Relaxed structures: Na2PdCl6

In Na2PdCl6, every Cl atom was replaced by Br or I. Each began in the structure of Na2PdCl6, and the atoms and the lattice relaxed within its symmetry.

Na2PdCl6 (R-3), relaxed in rev-vdW-DF2 (Quantum ESPRESSO):
{"group": "R-3", "cell": {"a": 6.721, "c": 16.087}, "sites": [["Cl", "18f", 0.0229, 0.6115, 0.7504], ["Na", "6c", 0, 0, 0.2968], ["Pd", "3a", 0, 0, 0]]}

Na2PdCl6 (R-3), relaxed in optB88-vdW (VASP):
{"group": "R-3", "cell": {"a": 6.686, "c": 15.998}, "sites": [["Cl", "18f", 0.0211, 0.6124, 0.7509], ["Na", "6c", 0, 0, 0.2974], ["Pd", "3a", 0, 0, 0]]}

Na2PdCl6 (R-3), relaxed in r2SCAN+D3(BJ) (GPAW):
{"group": "R-3", "cell": {"a": 6.641, "c": 15.991}, "sites": [["Cl", "18f", 0.0214, 0.6104, 0.7502], ["Na", "6c", 0, 0, 0.2973], ["Pd", "3a", 0, 0, 0]]}

Na2PdCl6 (R-3), relaxed in HSE06+D3(BJ) (VASP):
{"group": "R-3", "cell": {"a": 6.605, "c": 15.91}, "sites": [["Cl", "18f", 0.0229, 0.6096, 0.7497], ["Na", "6c", 0, 0, 0.295], ["Pd", "3a", 0, 0, 0]]}

Na2PdCl6 (R-3), relaxed in vdW-DF-cx (SIESTA):
{"group": "R-3", "cell": {"a": 6.739, "c": 15.765}, "sites": [["Cl", "18f", 0.0184, 0.5959, 0.7512], ["Na", "6c", 0, 0, 0.2777], ["Pd", "3a", 0, 0, 0]]}

Na2PdBr6 (R-3), relaxed in HSE06+D3(BJ) (VASP):
{"group": "R-3", "cell": {"a": 6.945, "c": 16.826}, "sites": [["Br", "18f", 0.0219, 0.6152, 0.7516], ["Na", "6c", 0, 0, 0.3015], ["Pd", "3a", 0, 0, 0]]}

Na2PdI6 (R-3), relaxed in optB88-vdW (VASP):
{"group": "R-3", "cell": {"a": 7.613, "c": 18.679}, "sites": [["I", "18f", 0.0221, 0.3983, 0.7526], ["Na", "6c", 0, 0, 0.31], ["Pd", "3a", 0, 0, 0]]}

Na2PdI6 (R-3), relaxed in r2SCAN+D3(BJ) (GPAW):
{"group": "R-3", "cell": {"a": 7.571, "c": 18.794}, "sites": [["I", "18f", 0.0232, 0.3988, 0.7515], ["Na", "6c", 0, 0, 0.3112], ["Pd", "3a", 0, 0, 0]]}

Na2PdI6 (R-3), relaxed in HSE06+D3(BJ) (VASP):
{"group": "R-3", "cell": {"a": 7.43, "c": 18.133}, "sites": [["I", "18f", 0.0215, 0.6206, 0.7531], ["Na", "6c", 0, 0, 0.3069], ["Pd", "3a", 0, 0, 0]]}

Na2PdI6 (R-3), relaxed in vdW-DF-cx (SIESTA):
{"group": "R-3", "cell": {"a": 7.659, "c": 18.195}, "sites": [["I", "18f", 0.0193, 0.615, 0.7543], ["Na", "6c", 0, 0, 0.3014], ["Pd", "3a", 0, 0, 0]]}

Na2PdBr6 (R-3), held on the lattice of Na2PdCl6, relaxed in rev-vdW-DF2 (Quantum ESPRESSO):
{"group": "R-3", "cell": {"a": 6.722, "c": 16.09}, "sites": [["Br", "18f", 0.0101, 0.6124, 0.7566], ["Na", "6c", 0, 0, 0.299], ["Pd", "3a", 0, 0, 0]]}

Na2PdBr6 (R-3), held on the lattice of Na2PdCl6, relaxed in HSE06+D3(BJ) (VASP):
{"group": "R-3", "cell": {"a": 6.606, "c": 15.898}, "sites": [["Br", "18f", 0.0103, 0.6104, 0.7558], ["Na", "6c", 0, 0, 0.2973], ["Pd", "3a", 0, 0, 0]]}
